Relaxed point defects in BaNiGe (Pnma)

Each is one defect in a periodic cell, named by the atoms that it adds and removes. Nearby atoms may have rearranged, and its site needn't be the most stable one. Unless it was free, the lattice is the bulk crystal's, which may come from another functional.

One interstitial Ar atom (ArBa24Ge24Ni24, net moment 0.7 μB), relaxed in r2SCAN with the lattice free:
73
Lattice="12.0976 0 0.0139 0 12.5692 0 -6.0351 0 12.1412" pbc="T T T"
Ni 3.624 9.425 0.437
Ni 3.596 1.055 0.459
Ni 3.596 5.226 0.459
Ni 9.682 9.425 0.461
Ni 9.658 1.049 0.558
Ni 9.658 5.233 0.558
Ge 3.786 3.141 1.425
Ge 3.824 7.317 1.379
Ge 9.871 7.338 1.44
Ge 3.824 11.533 1.379
Ge 9.871 11.512 1.44
Ge 9.867 3.141 1.515
Ba 6.864 9.425 1.703
Ba 6.75 1.043 1.815
Ba 0.726 1.058 1.782
Ba 0.726 5.223 1.782
Ba 6.75 5.238 1.815
Ba 0.713 9.425 1.781
Ba 3.949 9.425 3.926
Ba 3.72 1.046 4.25
Ba 3.72 5.235 4.25
Ba 9.717 9.425 4.222
Ba 9.774 1.054 4.285
Ba 9.774 5.227 4.285
Ge 6.806 3.141 4.634
Ge 0.685 7.304 4.583
Ge 6.801 7.326 4.621
Ge 0.685 11.547 4.583
Ge 6.801 11.524 4.621
Ge 0.801 3.141 4.653
Ni 0.281 9.425 5.383
Ni 0.562 1.044 5.57
Ni 6.579 1.049 5.553
Ni 0.562 5.237 5.57
Ni 6.579 5.232 5.553
Ni 6.645 9.425 5.551
Ni -0.548 3.141 6.567
Ni 5.492 3.141 6.575
Ni -0.543 7.322 6.571
Ar 2.779 9.425 6.627
Ni -0.543 11.528 6.571
Ni 5.643 7.342 6.652
Ni 5.643 11.509 6.652
Ge 5.272 1.046 7.504
Ge -0.746 1.062 7.525
Ge -0.746 5.219 7.525
Ge 5.272 5.236 7.504
Ge -0.828 9.425 7.451
Ge 5.695 9.425 7.642
Ba -3.748 3.141 7.878
Ba 2.327 3.141 7.925
Ba -3.665 7.28 7.894
Ba -3.665 11.571 7.894
Ba 2.232 6.949 8.076
Ba 2.232 11.902 8.076
Ba -0.714 3.141 10.354
Ba 5.304 3.141 10.379
Ba -0.725 7.344 10.356
Ba 5.372 7.317 10.363
Ba -0.725 11.507 10.356
Ba 5.372 11.534 10.363
Ge -3.803 1.058 10.696
Ge -3.803 5.224 10.696
Ge -3.806 9.425 10.689
Ge 2.318 9.425 10.654
Ge 2.255 1.085 10.809
Ge 2.255 5.196 10.809
Ni -3.585 7.328 11.622
Ni -3.585 11.522 11.622
Ni -3.611 3.141 11.657
Ni 2.482 7.335 11.658
Ni 2.482 11.516 11.658
Ni 2.448 3.141 11.783
